Relaxed crystal structures

Y3CuO6 (P-1), relaxed in r2SCAN+U+rVV10:
{"group": "P-1", "cell": {"a": 3.571, "b": 5.387, "c": 6.796, "alpha": 91.14, "beta": 102.48, "gamma": 91.54}, "sites": [["Y", "1a", 0, 0, 0], ["Y", "2i", 0.3894, 0.4684, 0.7297], ["Cu", "1b", 0, 0, 0.5], ["O", "2i", 0.127, 0.8036, 0.3024], ["O", "2i", 0.151, 0.2903, 0.3868], ["O", "2i", 0.48, 0.743, 0.9792]]}

YCu3O6 (C2/m), relaxed in r2SCAN+U+rVV10:
{"group": "C2/m", "cell": {"a": 11.549, "b": 6.611, "c": 3.592, "beta": 124.34}, "sites": [["Y", "2a", 0, 0, 0], ["Cu", "2b", 0, 0.5, 0], ["Cu", "4e", 0.25, 0.25, 0], ["O", "4i", 0.8404, 0, 0.2147], ["O", "8j", 0.1223, 0.2974, 0.1364]]}

Cu9O10 (C2/m), relaxed in r2SCAN+U+rVV10:
{"group": "C2/m", "cell": {"a": 28.11, "b": 2.821, "c": 5.136, "beta": 100.04}, "sites": [["Cu", "2a", 0, 0, 0], ["Cu", "4i", 0.1045, 0, 0.0563], ["Cu", "4i", 0.2065, 0, 0.127], ["Cu", "4i", 0.3427, 0, 0.4119], ["Cu", "4i", 0.4479, 0, 0.4729], ["O", "4i", 0.2921, 0, 0.1114], ["O", "4i", 0.2966, 0, 0.6428], ["O", "4i", 0.3926, 0, 0.1948], ["O", "4i", 0.399, 0, 0.6932], ["O", "4i", 0.4963, 0, 0.2488]]}

Cu3O2(O2) (P-1), relaxed in r2SCAN+U+rVV10:
{"group": "P-1", "cell": {"a": 2.916, "b": 2.953, "c": 17.41, "alpha": 101.99, "beta": 94.39, "gamma": 71.48}, "sites": [["Cu", "1a", 0, 0, 0], ["Cu", "2i", 0.4141, 0.6018, 0.1473], ["Cu", "2i", 0.841, 1.1667, 0.2932], ["Cu", "1b", 0, 0, 0.5], ["O", "2i", 0.5374, 0.9775, 0.074], ["O", "2i", 0.2892, 0.2264, 0.2207], ["O", "2i", 0.4322, 0.9725, 0.356], ["O", "2i", 0.4061, 0.1969, 0.4377]]}

CuO (P-1), relaxed in r2SCAN+U+rVV10:
{"group": "P-1", "cell": {"a": 2.92, "b": 6.103, "c": 11.318, "alpha": 97.83, "beta": 84.85, "gamma": 100.56}, "sites": [["Cu", "1a", 0, 0, 0], ["Cu", "1c", 0, 0.5, 0], ["Cu", "2i", 0.37, 0.2952, 0.2037], ["Cu", "2i", 0.3598, 0.796, 0.207], ["Cu", "2i", 0.7686, 0.6021, 0.4023], ["Cu", "2i", 0.7455, 0.118, 0.4053], ["O", "2i", 0.5992, 0.2038, 0.9678], ["O", "2i", 0.9721, 0.5027, 0.1717], ["O", "2i", 0.7613, 0.0803, 0.2304], ["O", "2i", 0.3522, 0.8262, 0.4032], ["O", "2i", 0.1887, 0.3855, 0.3971]]}

CuO (P-1), relaxed in r2SCAN+U+rVV10:
{"group": "P-1", "cell": {"a": 2.907, "b": 6.15, "c": 20.537, "alpha": 93.67, "beta": 90.21, "gamma": 101.94}, "sites": [["Cu", "1a", 0, 0, 0], ["Cu", "1c", 0, 0.5, 0], ["Cu", "2i", 0.4237, 0.2756, 0.1126], ["Cu", "2i", 0.424, 0.7753, 0.1126], ["Cu", "2i", 0.8477, 0.5512, 0.2256], ["Cu", "2i", 0.8475, 0.0516, 0.225], ["Cu", "2i", 0.2735, 0.8253, 0.3375], ["Cu", "2i", 0.266, 0.3247, 0.3392], ["Cu", "2i", 0.7366, 0.1133, 0.4466], ["Cu", "2i", 0.7105, 0.6291, 0.4481], ["O", "2i", 0.5952, 0.2039, 0.9813], ["O", "2i", 0.019, 0.4793, 0.0938], ["O", "2i", 0.8284, 0.0716, 0.1312], ["O", "2i", 0.4432, 0.7548, 0.2064], ["O", "2i", 0.2517, 0.3463, 0.244], ["O", "2i", 0.8714, 0.0332, 0.3187], ["O", "2i", 0.6675, 0.6098, 0.3526], ["O", "2i", 0.3265, 0.3351, 0.4472], ["O", "2i", 0.1487, 0.8994, 0.4433]]}

Cu17O18 (P-1), relaxed in r2SCAN+U+rVV10:
{"group": "P-1", "cell": {"a": 2.847, "b": 5.14, "c": 25.091, "alpha": 86.4, "beta": 91.87, "gamma": 93.44}, "sites": [["Cu", "1a", 0, 0, 0], ["Cu", "2i", 0.6028, 0.4549, 0.0565], ["Cu", "2i", 0.2054, 0.9101, 0.113], ["Cu", "2i", 0.8054, 0.3658, 0.1696], ["Cu", "2i", 0.4045, 0.8225, 0.2262], ["Cu", "2i", 0.9963, 0.2803, 0.283], ["Cu", "2i", 0.5869, 0.7412, 0.3401], ["Cu", "2i", 0.174, 0.2047, 0.3977], ["Cu", "2i", 0.7475, 0.679, 0.4517], ["O", "2i", 0.4747, 0.7453, 0.0063], ["O", "2i", 0.68, 0.6555, 0.1191], ["O", "2i", 0.7307, 0.1648, 0.1069], ["O", "2i", 0.8789, 0.5682, 0.2318], ["O", "2i", 0.93, 0.0769, 0.2205], ["O", "2i", 0.0611, 0.4857, 0.3444], ["O", "2i", 0.1131, 0.9969, 0.3353], ["O", "2i", 0.2231, 0.4394, 0.4539], ["O", "2i", 0.2679, 0.9127, 0.4472]]}

Cu19O20 (P-1), relaxed in r2SCAN+U+rVV10:
{"group": "P-1", "cell": {"a": 2.85, "b": 5.146, "c": 27.83, "alpha": 90.63, "beta": 91.12, "gamma": 92.78}, "sites": [["Cu", "1e", 0.5, 0.5, 0], ["Cu", "2i", 0.0947, 0.9749, 0.0509], ["Cu", "2i", 0.6884, 0.45, 0.1018], ["Cu", "2i", 0.2816, 0.9258, 0.1527], ["Cu", "2i", 0.8708, 0.4022, 0.2037], ["Cu", "2i", 0.4587, 0.8804, 0.2547], ["Cu", "2i", 0.0368, 0.3603, 0.306], ["Cu", "2i", 0.6131, 0.8449, 0.3574], ["Cu", "2i", 0.1831, 0.3337, 0.4097], ["Cu", "2i", 0.7414, 0.8251, 0.4579], ["O", "2i", 0.5742, 0.7229, 0.0563], ["O", "2i", 0.6152, 0.227, 0.0454], ["O", "2i", 0.7609, 0.6738, 0.1578], ["O", "2i", 0.8022, 0.1779, 0.1474], ["O", "2i", 0.9378, 0.6286, 0.2593], ["O", "2i", 0.9794, 0.1324, 0.2501], ["O", "2i", 0.092, 0.5915, 0.3605], ["O", "2i", 0.1344, 1.0984, 0.3541], ["O", "2i", 0.2231, 0.5922, 0.4591], ["O", "2i", 0.2585, 1.0619, 0.4556]]}

CuO (P-1), relaxed in r2SCAN+U+rVV10:
{"group": "P-1", "cell": {"a": 2.888, "b": 6.084, "c": 23.398, "alpha": 90.75, "beta": 88.47, "gamma": 116.61}, "sites": [["Cu", "1a", 0, 0, 0], ["Cu", "1c", 0, 0.5, 0], ["Cu", "2i", 0.409, 0.1995, 0.1104], ["Cu", "2i", 0.4073, 0.6989, 0.1106], ["Cu", "2i", 0.8117, 0.3974, 0.2217], ["Cu", "2i", 0.809, 0.8994, 0.2209], ["Cu", "2i", 0.1794, 0.592, 0.3299], ["Cu", "2i", 0.1453, 0.0881, 0.3348], ["Cu", "2i", 0.6681, 0.0947, 0.4464], ["Cu", "2i", 0.6374, 0.5873, 0.4418], ["O", "2i", 0.6763, 0.1815, 0.9635], ["O", "2i", 0.0852, 0.3809, 0.074], ["O", "2i", 0.7326, 0.0179, 0.1468], ["O", "2i", 0.4867, 0.5785, 0.1847], ["O", "2i", 0.1378, 0.217, 0.2586], ["O", "2i", 0.8609, 0.7775, 0.2947], ["O", "2i", 0.5056, 0.4157, 0.3682], ["O", "2i", 0.3307, 0.2776, 0.4825], ["O", "2i", 0.012, 0.9171, 0.4084]]}
